Relaxed structures from a DFT study of Si in place of Hf at the 180° domain wall on (010) in polar orthorhombic (Pca21) HfO2

They can include metastable forms and reference structures, such as a clean host or a free molecule. Learned potentials proposed many of the starting structures, and made any amorphous part.

The defect with the wall at one place (Hf111O224Si), relaxed in r2SCAN+rVV10:
336
Lattice="10.0866 5.2312 0 0 10.4624 0 0.0001 0.0002 35.0619" pbc="T T T"
O 1.248 1.25 0.23
O 1.248 6.481 0.229
O 6.292 6.481 0.229
O 3.771 6.6 0.229
O 8.814 6.6 0.228
O 6.292 11.713 0.229
O 3.771 11.832 0.229
O 8.814 11.832 0.228
Hf 0.024 2.798 1.156
Hf 5.068 2.798 1.157
Hf 2.546 5.054 1.157
Hf 7.589 5.054 1.157
Hf 0.024 8.029 1.156
Hf 5.068 8.029 1.157
Hf 2.546 10.285 1.157
Hf 7.589 10.285 1.157
O 1.895 3.286 2.117
O 4.417 4.568 2.116
O 1.895 8.517 2.117
O 6.939 8.517 2.116
O 4.417 9.799 2.116
O 9.461 9.799 2.116
O 6.939 13.748 2.116
O 9.461 15.031 2.116
O 1.903 5.903 2.89
O 6.946 5.903 2.889
O 4.424 7.183 2.889
O 9.467 7.183 2.889
O 1.903 11.134 2.89
O 6.946 11.134 2.889
O 4.424 12.414 2.889
O 9.467 12.414 2.889
Hf 0.038 0.18 3.846
Hf 2.56 2.444 3.847
Hf 0.038 5.412 3.846
Hf 5.081 5.412 3.846
Hf 2.559 7.676 3.847
Hf 7.603 7.676 3.846
Hf 5.081 10.643 3.846
Hf 7.603 12.907 3.846
O 3.815 3.859 4.798
O 1.294 3.999 4.798
O 6.337 3.999 4.797
O 3.815 9.09 4.798
O 8.859 9.091 4.797
O 1.294 9.23 4.798
O 6.337 9.23 4.797
O 8.859 14.322 4.797
O 1.295 1.384 5.224
O 3.816 6.473 5.224
O 8.86 6.474 5.224
O 1.295 6.615 5.225
O 6.338 6.615 5.223
O 3.817 11.705 5.224
O 8.86 11.706 5.224
O 6.338 11.846 5.223
Hf 0.035 2.797 6.172
Hf 5.077 2.796 6.173
Hf 2.556 5.062 6.174
Hf 7.599 5.063 6.173
Hf 0.034 8.029 6.172
Hf 5.077 8.028 6.173
Hf 2.556 10.294 6.174
Hf 7.599 10.294 6.172
O 1.895 3.292 7.134
O 4.417 4.569 7.132
O 1.892 8.524 7.135
O 6.937 8.524 7.131
O 4.416 9.8 7.133
O 9.46 9.801 7.132
O 6.938 13.754 7.131
O 9.459 15.031 7.133
O 1.884 5.904 7.907
O 6.927 5.905 7.904
O 4.403 7.188 7.904
O 9.449 7.189 7.904
O 1.884 11.135 7.907
O 6.928 11.136 7.904
O 4.405 12.42 7.904
O 9.45 12.42 7.905
Hf 0.01 0.191 8.861
Hf 2.532 2.443 8.865
Hf 0.01 5.419 8.863
Hf 5.051 5.42 8.862
Hf 2.529 7.674 8.863
Hf 7.575 7.677 8.863
Hf 5.054 10.651 8.862
Hf 7.576 12.906 8.861
O 1.232 3.872 9.793
O 6.275 3.872 9.788
O 3.752 3.991 9.793
O 1.228 9.104 9.799
O 6.275 9.105 9.79
O 3.751 9.221 9.791
O 8.796 9.226 9.79
O 8.798 14.456 9.794
O 1.26 1.374 10.248
O 3.78 6.488 10.245
O 8.826 6.49 10.242
O 1.259 6.608 10.248
O 6.302 6.609 10.239
O 3.783 11.718 10.244
O 8.826 11.723 10.246
O 6.305 11.84 10.241
Hf 5.004 2.803 11.17
Hf 2.481 5.062 11.175
Hf 7.522 5.063 11.164
Hf 5 8.037 11.169
Hf 10.048 8.039 11.172
Hf 2.484 10.287 11.171
Hf 7.525 10.297 11.174
Hf 10.046 13.267 11.174
O 3.133 3.297 12.138
O 0.607 4.581 12.131
O 5.651 4.574 12.126
O 3.135 8.524 12.146
O 8.175 8.527 12.125
O 5.653 9.805 12.129
O 8.178 13.762 12.135
O 0.627 9.793 12.159
O 0.595 1.956 12.905
O 3.108 5.921 12.906
O 8.167 5.916 12.888
O 0.596 7.203 12.916
O 5.643 7.181 12.89
O 3.116 11.145 12.894
O 8.164 11.148 12.904
O 5.641 12.416 12.898
Hf 7.488 7.687 13.843
Hf 2.455 2.447 13.858
Hf 4.971 5.413 13.853
Hf 10.009 5.418 13.859
Hf 2.44 7.688 13.882
Hf 4.965 10.644 13.856
Hf 10.029 10.658 13.865
Hf 7.503 12.922 13.862
O 1.194 3.852 14.805
O 6.234 3.855 14.812
O 3.72 4.004 14.819
O 6.226 9.085 14.807
O 3.693 9.251 14.826
O 8.759 9.251 14.807
O 8.75 14.498 14.821
O 1.166 9.088 14.933
O 1.184 1.227 15.248
O 1.201 6.455 15.245
O 6.236 6.468 15.217
O 3.722 6.63 15.221
O 8.748 6.64 15.211
O 6.237 11.7 15.222
O 3.71 11.847 15.225
O 8.777 11.884 15.237
Hf 4.976 2.781 16.192
Hf 2.471 5.052 16.187
Hf 7.496 5.084 16.18
Hf 4.976 8.026 16.186
Hf 10.014 8.02 16.164
Hf 2.438 10.301 16.229
Hf 7.499 10.31 16.169
Hf 10.005 13.28 16.266
O 8.194 8.552 17.141
O 8.165 13.774 17.13
O 3.115 3.253 17.156
O 0.67 4.49 17.188
O 5.678 4.54 17.163
O 3.143 8.531 17.164
O 5.688 9.771 17.169
O 0.559 9.846 17.45
O 3.231 11.148 17.849
O 0.482 1.861 17.897
O 3.211 5.88 17.87
O 8.326 5.902 17.877
O 0.657 7.133 17.887
O 5.73 7.141 17.86
O 8.22 11.159 17.859
O 5.717 12.401 17.881
Si 9.885 5.588 18.705
Hf 2.406 2.344 18.84
Hf 7.529 7.714 18.846
Hf 10.035 10.6 18.849
Hf 7.542 12.929 18.83
Hf 5.021 5.396 18.881
Hf 2.5 7.625 18.871
Hf 5.007 10.639 18.871
O 9.043 14.684 19.698
O 6.357 3.868 19.805
O 3.768 3.98 19.807
O 6.288 9.09 19.815
O 3.791 9.232 19.808
O 8.781 9.276 19.833
O 1.118 0.835 19.89
O 1.219 3.672 19.89
O 8.846 6.664 20.106
O 1.413 8.759 20.078
O 1.218 6.273 20.189
O 6.314 6.473 20.22
O 3.769 6.601 20.244
O 6.252 11.709 20.226
O 3.669 11.853 20.247
O 8.784 11.908 20.184
Hf 7.64 5.094 21.115
Hf 5.029 2.802 21.175
Hf 2.499 5.007 21.197
Hf 5.027 8.025 21.191
Hf 9.996 8.001 21.228
Hf 2.435 10.235 21.151
Hf 7.528 10.328 21.187
Hf 10.072 13.212 21.2
O 5.746 4.547 22.14
O 8.218 13.794 22.096
O 3.242 3.3 22.195
O 0.668 4.505 22.197
O 3.271 8.548 22.216
O 8.223 8.555 22.167
O 0.665 9.738 22.215
O 5.75 9.774 22.174
O 0.752 1.871 22.807
O 8.295 5.969 22.826
O 3.193 5.903 22.886
O 0.713 7.13 22.881
O 5.725 7.15 22.888
O 3.191 11.128 22.891
O 8.276 11.184 22.857
O 5.718 12.384 22.874
Hf 5.026 5.383 23.839
Hf 7.54 12.918 23.837
Hf 2.523 2.42 23.867
Hf 10.079 5.391 23.874
Hf 2.518 7.672 23.868
Hf 7.53 7.672 23.878
Hf 5 10.623 23.854
Hf 10.081 10.629 23.88
O 1.241 3.82 24.832
O 6.285 3.836 24.825
O 3.769 3.998 24.839
O 1.242 9.055 24.847
O 6.277 9.064 24.838
O 8.798 9.24 24.825
O 8.799 14.469 24.807
O 3.762 9.236 24.86
O 1.236 1.222 25.23
O 6.284 6.444 25.228
O 3.765 6.614 25.237
O 8.8 6.621 25.226
O 6.284 11.687 25.216
O 8.798 11.859 25.223
O 1.24 6.446 25.251
O 3.762 11.845 25.251
Hf 5.028 2.783 26.196
Hf 2.507 5.05 26.2
Hf 7.542 5.056 26.198
Hf 5.017 8.011 26.203
Hf 10.062 8.016 26.204
Hf 2.495 10.285 26.21
Hf 7.535 10.296 26.194
Hf 10.062 13.238 26.201
O 3.193 3.297 27.188
O 0.666 4.539 27.182
O 5.712 4.542 27.181
O 3.185 8.53 27.193
O 8.227 8.533 27.178
O 0.653 9.774 27.181
O 5.708 9.775 27.184
O 8.225 13.761 27.173
O 0.665 1.925 27.906
O 3.185 5.914 27.909
O 8.229 5.919 27.903
O 0.661 7.158 27.911
O 5.707 7.156 27.909
O 3.18 11.144 27.917
O 8.232 11.15 27.901
O 5.709 12.385 27.906
Hf 2.497 2.443 28.89
Hf 5.018 5.398 28.887
Hf 10.06 5.401 28.889
Hf 2.495 7.671 28.893
Hf 7.538 7.675 28.885
Hf 5.017 10.63 28.889
Hf 10.061 10.631 28.886
Hf 7.539 12.904 28.885
O 1.233 3.843 29.848
O 6.276 3.843 29.847
O 1.232 9.075 29.848
O 6.276 9.075 29.848
O 8.797 9.232 29.846
O 8.796 14.463 29.845
O 3.755 4 29.85
O 3.755 9.23 29.852
O 1.23 1.232 30.264
O 1.23 6.461 30.265
O 6.274 6.462 30.262
O 3.753 6.611 30.265
O 8.795 6.614 30.261
O 6.275 11.694 30.261
O 3.753 11.845 30.266
O 8.795 11.844 30.26
Hf 5.011 2.79 31.219
Hf 2.488 5.055 31.221
Hf 7.531 5.056 31.218
Hf 5.01 8.02 31.219
Hf 10.053 8.021 31.219
Hf 2.488 10.287 31.22
Hf 7.532 10.287 31.219
Hf 10.052 13.251 31.218
O 3.15 3.285 32.182
O 0.626 4.561 32.181
O 5.671 4.562 32.18
O 3.149 8.516 32.181
O 8.192 8.516 32.179
O 0.626 9.793 32.18
O 5.67 9.793 32.18
O 8.192 13.747 32.179
O 0.635 1.948 32.95
O 8.199 5.9 32.948
O 0.634 7.18 32.949
O 8.2 11.131 32.949
O 5.678 12.41 32.95
O 3.155 5.899 32.951
O 5.678 7.179 32.95
O 3.155 11.13 32.951
Hf 2.503 2.437 33.909
Hf 5.025 5.412 33.908
Hf 10.068 5.412 33.908
Hf 2.503 7.669 33.909
Hf 7.546 7.669 33.908
Hf 5.025 10.643 33.908
Hf 10.068 10.643 33.908
Hf 7.546 12.9 33.908
O 3.8 3.867 34.84
O 1.278 3.984 34.839
O 6.322 3.984 34.839
O 3.8 9.098 34.84
O 8.843 9.098 34.839
O 1.278 9.215 34.839
O 6.322 9.215 34.839
O 8.843 14.329 34.839

The defect with the wall at one place (Hf111O224Si), relaxed in r2SCAN+rVV10:
336
Lattice="10.0866 5.2312 0 0 10.4624 0 0.0001 0.0002 35.0619" pbc="T T T"
O 1.249 1.25 0.23
O 1.249 6.482 0.229
O 6.293 6.481 0.229
O 3.771 6.6 0.229
O 8.814 6.6 0.228
O 6.293 11.713 0.229
O 3.771 11.831 0.229
O 8.814 11.831 0.228
Hf 0.025 2.797 1.157
Hf 5.069 2.797 1.157
Hf 2.547 5.054 1.158
Hf 7.59 5.055 1.157
Hf 0.025 8.029 1.157
Hf 5.069 8.028 1.157
Hf 2.547 10.286 1.158
Hf 7.59 10.286 1.157
O 1.893 3.287 2.119
O 4.416 4.567 2.119
O 1.893 8.518 2.119
O 6.937 8.518 2.119
O 4.416 9.798 2.119
O 9.459 9.798 2.119
O 6.937 13.749 2.118
O 9.459 15.029 2.118
O 1.903 5.904 2.889
O 6.946 5.904 2.888
O 4.424 7.183 2.888
O 9.467 7.182 2.888
O 1.903 11.135 2.889
O 6.946 11.136 2.888
O 4.424 12.414 2.888
O 9.467 12.414 2.888
Hf 0.041 0.18 3.846
Hf 2.562 2.446 3.847
Hf 0.041 5.411 3.846
Hf 5.084 5.411 3.846
Hf 2.562 7.677 3.847
Hf 7.606 7.677 3.847
Hf 5.084 10.642 3.846
Hf 7.606 12.908 3.847
O 3.818 3.855 4.804
O 1.297 4.004 4.805
O 6.34 4.004 4.804
O 3.818 9.086 4.806
O 8.862 9.086 4.804
O 1.298 9.235 4.805
O 6.34 9.235 4.804
O 8.862 14.318 4.804
O 1.297 1.391 5.222
O 3.819 6.468 5.221
O 8.862 6.468 5.221
O 1.297 6.623 5.222
O 6.34 6.623 5.22
O 3.819 11.698 5.222
O 8.862 11.699 5.221
O 6.34 11.854 5.221
Hf 0.034 2.794 6.177
Hf 5.077 2.793 6.177
Hf 2.555 5.066 6.178
Hf 7.598 5.067 6.177
Hf 0.033 8.026 6.176
Hf 5.077 8.025 6.177
Hf 2.555 10.298 6.178
Hf 7.598 10.298 6.177
O 1.87 3.308 7.157
O 4.392 4.553 7.155
O 1.867 8.541 7.159
O 6.914 8.54 7.155
O 4.391 9.784 7.158
O 9.436 9.786 7.156
O 6.914 13.771 7.154
O 9.436 15.017 7.156
O 1.869 5.923 7.89
O 6.911 5.924 7.887
O 4.388 7.171 7.888
O 9.434 7.171 7.889
O 1.869 11.154 7.891
O 6.911 11.155 7.887
O 4.39 12.403 7.889
O 9.433 12.403 7.887
Hf 0.028 0.183 8.866
Hf 2.55 2.453 8.867
Hf 0.028 5.414 8.865
Hf 5.07 5.412 8.863
Hf 2.55 7.683 8.865
Hf 7.592 7.685 8.866
Hf 5.07 10.643 8.866
Hf 7.592 12.915 8.864
O 3.809 3.856 9.823
O 1.288 4.013 9.824
O 6.33 4.009 9.819
O 3.805 9.085 9.828
O 8.852 9.091 9.821
O 1.289 9.241 9.834
O 6.329 9.242 9.821
O 8.852 14.321 9.82
O 1.289 1.393 10.243
O 3.81 6.472 10.239
O 8.853 6.476 10.239
O 1.29 6.629 10.245
O 6.33 6.624 10.236
O 3.809 11.703 10.24
O 8.854 11.708 10.239
O 6.332 11.855 10.239
Hf 0.029 2.807 11.194
Hf 5.071 2.8 11.195
Hf 2.549 5.069 11.201
Hf 7.589 5.068 11.19
Hf 0.025 8.035 11.196
Hf 5.069 8.028 11.196
Hf 2.548 10.299 11.2
Hf 7.595 10.303 11.195
O 6.929 8.53 12.147
O 1.892 3.294 12.154
O 4.407 4.572 12.153
O 1.858 8.547 12.198
O 4.404 9.802 12.153
O 9.457 9.809 12.154
O 6.93 13.761 12.154
O 9.442 15.039 12.154
O 1.877 5.916 12.93
O 6.909 5.917 12.913
O 4.38 7.195 12.924
O 9.442 7.193 12.922
O 1.871 11.137 12.935
O 6.92 11.143 12.925
O 4.391 12.422 12.921
O 9.437 12.428 12.924
Hf -0.001 0.193 13.877
Hf 2.523 2.444 13.887
Hf 0.008 5.439 13.888
Hf 5.043 5.423 13.879
Hf 2.514 7.683 13.914
Hf 7.562 7.682 13.872
Hf 5.038 10.651 13.879
Hf 7.573 12.916 13.887
O 1.221 3.872 14.799
O 6.266 3.874 14.806
O 3.749 3.989 14.815
O 6.258 9.104 14.799
O 3.73 9.23 14.816
O 8.787 9.238 14.8
O 8.787 14.476 14.811
O 1.197 9.128 14.928
O 8.812 6.498 15.242
O 1.248 1.37 15.282
O 3.778 6.486 15.258
O 1.253 6.61 15.281
O 6.298 6.61 15.253
O 3.768 11.708 15.256
O 8.832 11.746 15.277
O 6.293 11.84 15.254
Hf 4.997 2.794 16.196
Hf 2.487 5.044 16.19
Hf 7.521 5.072 16.175
Hf 4.997 8.037 16.188
Hf 10.028 8.03 16.167
Hf 2.466 10.303 16.224
Hf 7.517 10.306 16.169
Hf 10.036 13.297 16.272
O 3.1 3.236 17.137
O 5.667 4.562 17.144
O 3.123 8.512 17.141
O 8.167 8.529 17.116
O 5.667 9.793 17.148
O 8.156 13.751 17.11
O 0.647 4.511 17.169
O 0.539 9.863 17.44
O 0.448 1.875 17.918
O 3.178 5.858 17.899
O 8.291 5.888 17.898
O 0.627 7.148 17.917
O 5.689 7.163 17.892
O 3.209 11.132 17.876
O 8.184 11.136 17.891
O 5.692 12.421 17.907
Si 9.867 5.598 18.713
Hf 2.405 2.339 18.844
Hf 7.523 7.711 18.847
Hf 7.545 12.925 18.833
Hf 5.017 5.397 18.885
Hf 2.501 7.623 18.874
Hf 5.007 10.644 18.875
Hf 10.034 10.604 18.857
O 9.04 14.677 19.698
O 6.357 3.872 19.8
O 3.769 3.972 19.804
O 6.289 9.097 19.81
O 3.793 9.226 19.804
O 8.782 9.264 19.828
O 1.115 0.847 19.902
O 1.219 3.682 19.882
O 8.846 6.654 20.105
O 1.413 8.766 20.072
O 1.218 6.28 20.199
O 6.315 6.476 20.226
O 6.255 11.712 20.233
O 8.786 11.902 20.192
O 3.77 6.596 20.251
O 3.672 11.849 20.253
Hf 7.638 5.09 21.116
Hf 5.031 2.801 21.175
Hf 2.501 5.006 21.196
Hf 5.029 8.025 21.19
Hf 10.001 7.996 21.222
Hf 2.438 10.233 21.152
Hf 7.531 10.323 21.185
Hf 10.076 13.212 21.198
O 5.744 4.546 22.139
O 8.217 13.789 22.094
O 3.239 3.297 22.193
O 0.666 4.502 22.194
O 3.27 8.545 22.214
O 8.224 8.547 22.162
O 0.665 9.737 22.214
O 5.751 9.773 22.172
O 0.75 1.87 22.808
O 8.293 5.964 22.828
O 3.191 5.899 22.888
O 0.711 7.13 22.883
O 5.723 7.15 22.889
O 3.19 11.124 22.893
O 8.272 11.178 22.859
O 5.715 12.384 22.877
Hf 5.027 5.383 23.84
Hf 7.541 12.915 23.837
Hf 2.524 2.418 23.866
Hf 10.079 5.389 23.874
Hf 2.518 7.67 23.868
Hf 7.531 7.67 23.876
Hf 5.001 10.621 23.854
Hf 10.081 10.627 23.879
O 1.242 3.819 24.831
O 6.286 3.835 24.824
O 3.77 3.996 24.838
O 1.243 9.054 24.847
O 6.278 9.063 24.837
O 8.799 9.237 24.824
O 8.8 14.466 24.806
O 3.763 9.234 24.859
O 1.236 1.22 25.23
O 6.285 6.443 25.228
O 3.766 6.612 25.237
O 8.801 6.619 25.226
O 6.285 11.686 25.217
O 8.799 11.857 25.223
O 1.241 6.444 25.25
O 3.763 11.843 25.251
Hf 5.029 2.781 26.196
Hf 2.508 5.048 26.2
Hf 7.543 5.054 26.197
Hf 5.018 8.01 26.202
Hf 10.063 8.015 26.203
Hf 2.496 10.283 26.21
Hf 7.536 10.294 26.194
Hf 10.062 13.237 26.201
O 3.194 3.295 27.187
O 0.666 4.538 27.182
O 5.713 4.541 27.18
O 3.186 8.528 27.193
O 8.228 8.531 27.177
O 0.654 9.772 27.181
O 5.709 9.774 27.184
O 8.226 13.759 27.173
O 0.666 1.924 27.906
O 3.185 5.913 27.909
O 8.23 5.917 27.903
O 0.662 7.157 27.911
O 5.708 7.154 27.909
O 3.181 11.142 27.917
O 8.232 11.149 27.901
O 5.71 12.384 27.906
Hf 2.498 2.442 28.89
Hf 5.019 5.397 28.887
Hf 10.061 5.4 28.888
Hf 2.496 7.67 28.893
Hf 7.539 7.674 28.884
Hf 5.018 10.629 28.888
Hf 10.062 10.63 28.886
Hf 7.54 12.903 28.884
O 1.233 3.842 29.848
O 6.277 3.842 29.846
O 3.755 3.999 29.85
O 1.233 9.074 29.848
O 6.277 9.073 29.848
O 8.798 9.231 29.846
O 8.797 14.461 29.844
O 3.756 9.229 29.851
O 1.231 1.231 30.264
O 1.23 6.46 30.264
O 6.275 6.461 30.262
O 3.754 6.61 30.265
O 8.796 6.613 30.26
O 6.276 11.693 30.261
O 3.754 11.844 30.266
O 8.796 11.843 30.26
Hf 5.012 2.789 31.219
Hf 2.489 5.054 31.221
Hf 7.532 5.056 31.218
Hf 5.011 8.019 31.219
Hf 10.053 8.02 31.219
Hf 2.489 10.287 31.22
Hf 7.533 10.287 31.219
Hf 10.053 13.25 31.218
O 3.151 3.284 32.182
O 0.627 4.56 32.181
O 5.672 4.561 32.18
O 3.15 8.515 32.181
O 8.193 8.515 32.179
O 0.626 9.792 32.18
O 5.671 9.793 32.18
O 8.193 13.746 32.179
O 0.636 1.948 32.949
O 8.2 5.899 32.948
O 0.635 7.179 32.949
O 8.2 11.131 32.949
O 5.679 12.41 32.949
O 3.156 5.899 32.951
O 5.679 7.179 32.95
O 3.156 11.13 32.951
Hf 2.504 2.437 33.909
Hf 5.025 5.411 33.908
Hf 10.069 5.411 33.908
Hf 2.504 7.668 33.909
Hf 7.547 7.668 33.908
Hf 5.026 10.642 33.908
Hf 10.069 10.643 33.908
Hf 7.547 12.9 33.908
O 3.801 3.866 34.841
O 1.279 3.984 34.84
O 6.323 3.984 34.839
O 3.801 9.097 34.841
O 8.844 9.098 34.84
O 1.279 9.215 34.839
O 6.323 9.215 34.839
O 8.844 14.329 34.839
